Relaxed surfaces of Pd4Ag4Au (I4/mmm)

Miller indices refer to the conventional cell with roughly a = 8.6 Å, c = 4.1 Å. A slab's termination, or an adsorbate's site, needn't be the most stable one. Unless it was free, the lattice is the bulk crystal's, which may come from another functional.

A (301) slab (16 Ag, 4 Au and 16 Pd atoms), relaxed in RPBE:
36
Lattice="8.6324 0 0 4.3162 7.5842 0 0 0 21.5649" pbc="T T F"
Ag 2.87 1.637 7.212
Ag 5.762 1.637 7.212
Au 4.316 4.138 7.218
Ag 5.788 6.683 7.164
Ag 11.477 6.683 7.164
Pd 8.632 1.655 7.306
Pd 7.23 4.166 7.283
Pd 10.035 4.166 7.283
Pd 8.632 6.62 7.337
Pd 2.916 0 9.587
Pd 5.716 0 9.587
Ag 1.462 2.535 9.611
Pd 4.316 2.503 9.632
Ag 7.17 2.535 9.611
Ag 5.772 5.048 9.6
Ag 11.492 5.048 9.6
Pd 8.632 5.065 9.626
Au 4.316 7.569 9.574
Pd 4.316 0.916 11.933
Pd 4.316 5.938 11.939
Ag 1.462 0.883 11.954
Ag 7.17 0.883 11.954
Pd 2.916 3.419 11.978
Pd 5.716 3.419 11.978
Au 8.632 3.434 11.99
Ag 7.176 5.955 11.964
Ag 10.089 5.955 11.964
Pd 4.316 4.383 14.228
Pd 8.632 1.764 14.259
Pd 5.719 6.837 14.282
Pd 11.546 6.837 14.282
Au 8.632 6.865 14.347
Ag 2.87 1.782 14.353
Ag 5.762 1.782 14.353
Ag 7.161 4.32 14.401
Ag 10.104 4.32 14.401

A (301) slab with C added as an adsorbate (16 Ag, 4 Au, 1 C and 16 Pd atoms), relaxed in RPBE with the first 18 atoms held:
37
Lattice="8.6324 0 0 4.3162 7.5842 0 0 0 21.5649" pbc="T T F"
Ag 5.788 6.683 5.914
Ag 11.477 6.683 5.914
Ag 2.87 1.637 5.962
Ag 5.762 1.637 5.962
Au 4.316 4.138 5.968
Pd 7.23 4.166 6.033
Pd 10.035 4.166 6.033
Pd 8.632 1.655 6.056
Pd 8.632 6.62 6.087
Pd 2.916 0 8.337
Pd 5.716 0 8.337
Au 4.316 7.569 8.324
Ag 1.462 2.535 8.361
Pd 4.316 2.503 8.382
Ag 7.17 2.535 8.361
Ag 5.772 5.048 8.35
Ag 11.492 5.048 8.35
Pd 8.632 5.065 8.376
Ag 1.459 0.868 10.716
Pd 4.316 0.914 10.718
Ag 7.173 0.868 10.716
Au 8.632 3.429 10.739
Pd 4.316 5.929 10.692
Ag 7.18 5.949 10.716
Ag 10.085 5.949 10.716
Pd 2.915 3.41 10.752
Pd 5.717 3.41 10.752
Pd 8.632 1.77 13.015
Pd 4.316 4.29 13.046
Ag 2.871 1.767 13.121
Ag 5.761 1.767 13.121
Au 8.632 6.844 13.102
Pd 5.8 6.857 13.145
Pd 11.465 6.857 13.145
Ag 7.193 4.285 13.162
Ag 10.072 4.285 13.162
C 4.316 5.973 13.887

A (301) slab with C added as an adsorbate (16 Ag, 4 Au, 1 C and 16 Pd atoms), relaxed in RPBE with the first 18 atoms held:
37
Lattice="8.6324 0 0 4.3162 7.5842 0 0 0 21.5649" pbc="T T F"
Ag 5.788 6.683 5.914
Ag 11.477 6.683 5.914
Ag 2.87 1.637 5.962
Ag 5.762 1.637 5.962
Au 4.316 4.138 5.968
Pd 7.23 4.166 6.033
Pd 10.035 4.166 6.033
Pd 8.632 1.655 6.056
Pd 8.632 6.62 6.087
Pd 2.916 0 8.337
Pd 5.716 0 8.337
Au 4.316 7.569 8.324
Ag 1.462 2.535 8.361
Pd 4.316 2.503 8.382
Ag 7.17 2.535 8.361
Ag 5.772 5.048 8.35
Ag 11.492 5.048 8.35
Pd 8.632 5.065 8.376
Ag 1.463 0.882 10.716
Pd 4.316 0.914 10.703
Ag 7.17 0.882 10.716
Pd 2.912 3.427 10.75
Pd 5.721 3.427 10.75
Pd 4.316 5.933 10.703
Ag 7.177 5.958 10.715
Ag 10.087 5.958 10.715
Au 8.632 3.423 10.762
Pd 4.316 4.357 13.005
Ag 2.889 1.804 13.114
Ag 5.744 1.804 13.114
Pd 8.632 1.822 13.142
Au 8.632 6.86 13.091
Ag 7.167 4.325 13.167
Ag 10.098 4.325 13.167
Pd 5.783 6.828 13.171
Pd 11.482 6.828 13.171
C 8.632 0.116 13.954

A (301) slab with O added as an adsorbate (16 Ag, 4 Au, 1 O and 16 Pd atoms), relaxed in RPBE with the first 18 atoms held:
37
Lattice="8.6324 0 0 4.3162 7.5842 0 0 0 21.5649" pbc="T T F"
Ag 5.788 6.683 5.914
Ag 11.477 6.683 5.914
Ag 2.87 1.637 5.962
Ag 5.762 1.637 5.962
Au 4.316 4.138 5.968
Pd 7.23 4.166 6.033
Pd 10.035 4.166 6.033
Pd 8.632 1.655 6.056
Pd 8.632 6.62 6.087
Pd 2.916 0 8.337
Pd 5.716 0 8.337
Au 4.316 7.569 8.324
Ag 1.462 2.535 8.361
Pd 4.316 2.503 8.382
Ag 7.17 2.535 8.361
Ag 5.772 5.048 8.35
Ag 11.492 5.048 8.35
Pd 8.632 5.065 8.376
Ag 1.463 0.875 10.724
Pd 4.316 0.918 10.694
Ag 7.17 0.875 10.724
Pd 2.908 3.422 10.733
Pd 5.724 3.422 10.733
Pd 4.316 5.928 10.71
Ag 7.172 5.957 10.723
Ag 10.093 5.957 10.723
Au 8.632 3.419 10.761
Pd 4.316 4.362 12.993
Ag 2.889 1.806 13.107
Ag 5.743 1.806 13.107
Pd 8.632 1.798 13.067
Ag 7.17 4.327 13.143
Ag 10.095 4.327 13.143
Pd 5.78 6.84 13.134
Pd 11.485 6.84 13.134
Au 8.632 6.856 13.073
O 8.632 0.127 14.236

A (301) slab with O added as an adsorbate (16 Ag, 4 Au, 1 O and 16 Pd atoms), relaxed in RPBE with the first 18 atoms held:
37
Lattice="8.6324 0 0 4.3162 7.5842 0 0 0 21.5649" pbc="T T F"
Ag 5.788 6.683 5.914
Ag 11.477 6.683 5.914
Ag 2.87 1.637 5.962
Ag 5.762 1.637 5.962
Au 4.316 4.138 5.968
Pd 7.23 4.166 6.033
Pd 10.035 4.166 6.033
Pd 8.632 1.655 6.056
Pd 8.632 6.62 6.087
Pd 2.916 0 8.337
Pd 5.716 0 8.337
Au 4.316 7.569 8.324
Ag 1.462 2.535 8.361
Pd 4.316 2.503 8.382
Ag 7.17 2.535 8.361
Ag 5.772 5.048 8.35
Ag 11.492 5.048 8.35
Pd 8.632 5.065 8.376
Ag 1.463 0.865 10.729
Pd 4.316 0.917 10.692
Ag 7.169 0.865 10.729
Pd 2.915 3.413 10.743
Pd 5.718 3.413 10.743
Au 8.632 3.431 10.735
Pd 4.316 5.931 10.669
Ag 7.175 5.956 10.725
Ag 10.09 5.956 10.725
Pd 8.632 1.778 13.008
Pd 4.316 4.361 13.001
Ag 2.883 1.792 13.108
Ag 5.75 1.792 13.108
Au 8.632 6.88 13.079
Ag 7.193 4.297 13.155
Ag 10.072 4.297 13.155
Pd 5.812 6.865 13.162
Pd 11.453 6.865 13.162
O 4.316 5.99 14.208

A (301) slab (16 Ag, 4 Au and 16 Pd atoms), relaxed in r2SCAN:
36
Lattice="8.4619 0 0 4.2309 7.4197 0 0 0 21.409" pbc="T T F"
Ag 2.814 1.599 7.215
Ag 5.648 1.599 7.215
Au 4.231 4.052 7.214
Ag 5.672 6.539 7.173
Ag 11.252 6.539 7.173
Pd 8.462 1.615 7.292
Pd 7.082 4.075 7.273
Pd 9.842 4.075 7.273
Pd 8.462 6.485 7.321
Ag 5.658 4.935 9.548
Ag 11.265 4.935 9.548
Au 4.231 7.404 9.524
Pd 7.084 7.417 9.535
Pd 9.839 7.417 9.535
Pd 4.231 2.45 9.573
Ag 1.433 2.478 9.555
Ag 7.029 2.478 9.555
Pd 8.462 4.95 9.57
Pd 4.231 0.888 11.836
Pd 4.231 5.808 11.839
Ag 1.433 0.86 11.854
Ag 7.029 0.86 11.854
Pd 2.854 3.34 11.874
Pd 5.608 3.34 11.874
Au 8.462 3.354 11.885
Ag 7.034 5.823 11.861
Ag 9.889 5.823 11.861
Pd 8.462 1.723 14.117
Pd 4.231 4.273 14.088
Pd 5.611 6.683 14.136
Pd 11.313 6.683 14.136
Ag 2.814 1.739 14.194
Ag 5.648 1.739 14.194
Ag 7.021 4.219 14.236
Ag 9.903 4.219 14.236
Au 8.462 6.705 14.195

A (301) slab with H added as an adsorbate (16 Ag, 4 Au, 1 H and 16 Pd atoms), relaxed in r2SCAN with the first 18 atoms held:
37
Lattice="8.4619 0 0 4.2309 7.4197 0 0 0 21.409" pbc="T T F"
Ag 5.672 6.539 5.923
Ag 11.252 6.539 5.923
Ag 2.814 1.599 5.965
Ag 5.648 1.599 5.965
Pd 8.462 1.615 6.042
Au 4.231 4.052 5.964
Pd 7.082 4.075 6.023
Pd 9.842 4.075 6.023
Pd 8.462 6.485 6.071
Pd 4.231 2.45 8.323
Ag 1.433 2.478 8.305
Ag 7.029 2.478 8.305
Ag 5.658 4.935 8.298
Ag 11.265 4.935 8.298
Pd 8.462 4.95 8.32
Au 4.231 7.404 8.274
Pd 7.084 7.417 8.285
Pd 9.839 7.417 8.285
Ag 1.433 0.857 10.62
Pd 4.231 0.891 10.608
Ag 7.029 0.857 10.62
Pd 2.85 3.336 10.637
Pd 5.612 3.336 10.637
Au 8.462 3.358 10.635
Pd 4.231 5.8 10.613
Ag 7.037 5.822 10.615
Ag 9.887 5.822 10.615
Pd 8.462 1.743 12.89
Pd 4.231 4.259 12.868
Pd 5.636 6.668 12.929
Pd 11.287 6.668 12.929
Ag 2.82 1.741 12.972
Ag 5.642 1.741 12.972
Ag 7.027 4.216 12.999
Ag 9.897 4.216 12.999
Au 8.462 6.696 12.963
H 8.462 0.115 13.632

A (301) slab with H added as an adsorbate (16 Ag, 4 Au, 1 H and 16 Pd atoms), relaxed in r2SCAN with the first 18 atoms held:
37
Lattice="8.4619 0 0 4.2309 7.4197 0 0 0 21.409" pbc="T T F"
Ag 5.672 6.539 5.923
Ag 11.252 6.539 5.923
Ag 2.814 1.599 5.965
Ag 5.648 1.599 5.965
Pd 8.462 1.615 6.042
Au 4.231 4.052 5.964
Pd 7.082 4.075 6.023
Pd 9.842 4.075 6.023
Pd 8.462 6.485 6.071
Pd 4.231 2.45 8.323
Ag 1.433 2.478 8.305
Ag 7.029 2.478 8.305
Ag 5.658 4.935 8.298
Ag 11.265 4.935 8.298
Pd 8.462 4.95 8.32
Au 4.231 7.404 8.274
Pd 7.084 7.417 8.285
Pd 9.839 7.417 8.285
Ag 1.434 0.862 10.617
Pd 4.231 0.891 10.61
Ag 7.028 0.862 10.617
Pd 2.85 3.335 10.635
Pd 5.611 3.335 10.635
Au 8.462 3.358 10.641
Pd 4.231 5.811 10.608
Ag 7.038 5.823 10.62
Ag 9.886 5.823 10.62
Pd 8.462 1.738 12.884
Pd 4.231 4.262 12.865
Pd 5.636 6.707 12.938
Pd 11.288 6.707 12.938
Ag 2.815 1.748 12.972
Ag 5.647 1.748 12.972
Ag 7.032 4.221 13.015
Ag 9.892 4.221 13.015
Au 8.462 6.713 12.969
H 4.231 5.848 13.668

A (301) slab with H added as an adsorbate (16 Ag, 4 Au, 1 H and 16 Pd atoms), relaxed in r2SCAN with the first 18 atoms held:
37
Lattice="8.4619 0 0 4.2309 7.4197 0 0 0 21.409" pbc="T T F"
Ag 5.672 6.539 5.923
Ag 11.252 6.539 5.923
Ag 2.814 1.599 5.965
Ag 5.648 1.599 5.965
Pd 8.462 1.615 6.042
Au 4.231 4.052 5.964
Pd 7.082 4.075 6.023
Pd 9.842 4.075 6.023
Pd 8.462 6.485 6.071
Pd 4.231 2.45 8.323
Ag 1.433 2.478 8.305
Ag 7.029 2.478 8.305
Ag 5.658 4.935 8.298
Ag 11.265 4.935 8.298
Pd 8.462 4.95 8.32
Au 4.231 7.404 8.274
Pd 7.084 7.417 8.285
Pd 9.839 7.417 8.285
Ag 1.439 0.867 10.613
Pd 4.23 0.894 10.611
Ag 7.033 0.859 10.615
Pd 2.858 3.34 10.645
Pd 5.619 3.338 10.634
Au 8.466 3.357 10.648
Pd 4.244 5.81 10.61
Ag 7.047 5.827 10.617
Ag 9.894 5.822 10.621
Pd 8.471 1.719 12.889
Pd 4.222 4.251 12.867
Pd 5.627 6.705 12.927
Pd 11.304 6.683 12.906
Ag 2.82 1.736 12.974
Ag 5.661 1.728 12.965
Ag 7.042 4.207 13.019
Ag 9.894 4.213 13.023
Au 8.481 6.705 12.968
H 5.212 5.28 13.788

A (301) slab with S added as an adsorbate (16 Ag, 4 Au, 16 Pd and 1 S atoms), relaxed in r2SCAN with the first 18 atoms held:
37
Lattice="8.4619 0 0 4.2309 7.4197 0 0 0 21.409" pbc="T T F"
Ag 5.672 6.539 5.923
Ag 11.252 6.539 5.923
Ag 2.814 1.599 5.965
Ag 5.648 1.599 5.965
Pd 8.462 1.615 6.042
Au 4.231 4.052 5.964
Pd 7.082 4.075 6.023
Pd 9.842 4.075 6.023
Pd 8.462 6.485 6.071
Pd 4.231 2.45 8.323
Ag 1.433 2.478 8.305
Ag 7.029 2.478 8.305
Ag 5.658 4.935 8.298
Ag 11.265 4.935 8.298
Pd 8.462 4.95 8.32
Au 4.231 7.404 8.274
Pd 7.084 7.417 8.285
Pd 9.839 7.417 8.285
Ag 1.431 0.86 10.631
Pd 4.231 0.901 10.602
Ag 7.031 0.86 10.63
Pd 2.847 3.342 10.637
Pd 5.615 3.342 10.637
Au 8.462 3.346 10.634
Pd 4.231 5.8 10.623
Ag 7.034 5.827 10.605
Ag 9.889 5.826 10.605
Pd 8.462 1.811 12.934
Pd 4.231 4.248 12.87
Au 8.462 6.698 12.923
Ag 2.824 1.752 12.973
Ag 5.638 1.752 12.973
Ag 7.026 4.228 12.986
Ag 9.897 4.228 12.986
Pd 5.671 6.664 12.96
Pd 11.252 6.663 12.96
S 8.461 0.14 14.453

A (301) slab with S added as an adsorbate (16 Ag, 4 Au, 16 Pd and 1 S atoms), relaxed in r2SCAN with the first 18 atoms held:
37
Lattice="8.4619 0 0 4.2309 7.4197 0 0 0 21.409" pbc="T T F"
Ag 5.672 6.539 5.923
Ag 11.252 6.539 5.923
Ag 2.814 1.599 5.965
Ag 5.648 1.599 5.965
Pd 8.462 1.615 6.042
Au 4.231 4.052 5.964
Pd 7.082 4.075 6.023
Pd 9.842 4.075 6.023
Pd 8.462 6.485 6.071
Pd 4.231 2.45 8.323
Ag 1.433 2.478 8.305
Ag 7.029 2.478 8.305
Ag 5.658 4.935 8.298
Ag 11.265 4.935 8.298
Pd 8.462 4.95 8.32
Au 4.231 7.404 8.274
Pd 7.084 7.417 8.285
Pd 9.839 7.417 8.285
Ag 1.434 0.85 10.623
Ag 7.028 0.849 10.623
Pd 4.231 0.891 10.601
Pd 2.85 3.334 10.635
Pd 5.612 3.334 10.635
Au 8.462 3.356 10.647
Pd 4.231 5.798 10.59
Ag 7.035 5.824 10.621
Ag 9.889 5.823 10.621
Pd 8.462 1.727 12.883
Pd 4.231 4.196 12.876
Au 8.462 6.707 12.937
Ag 2.82 1.738 12.966
Ag 5.642 1.738 12.966
Ag 7.042 4.201 13.018
Ag 9.882 4.201 13.018
Pd 5.689 6.715 12.995
Pd 11.235 6.715 12.996
S 4.232 5.797 14.458
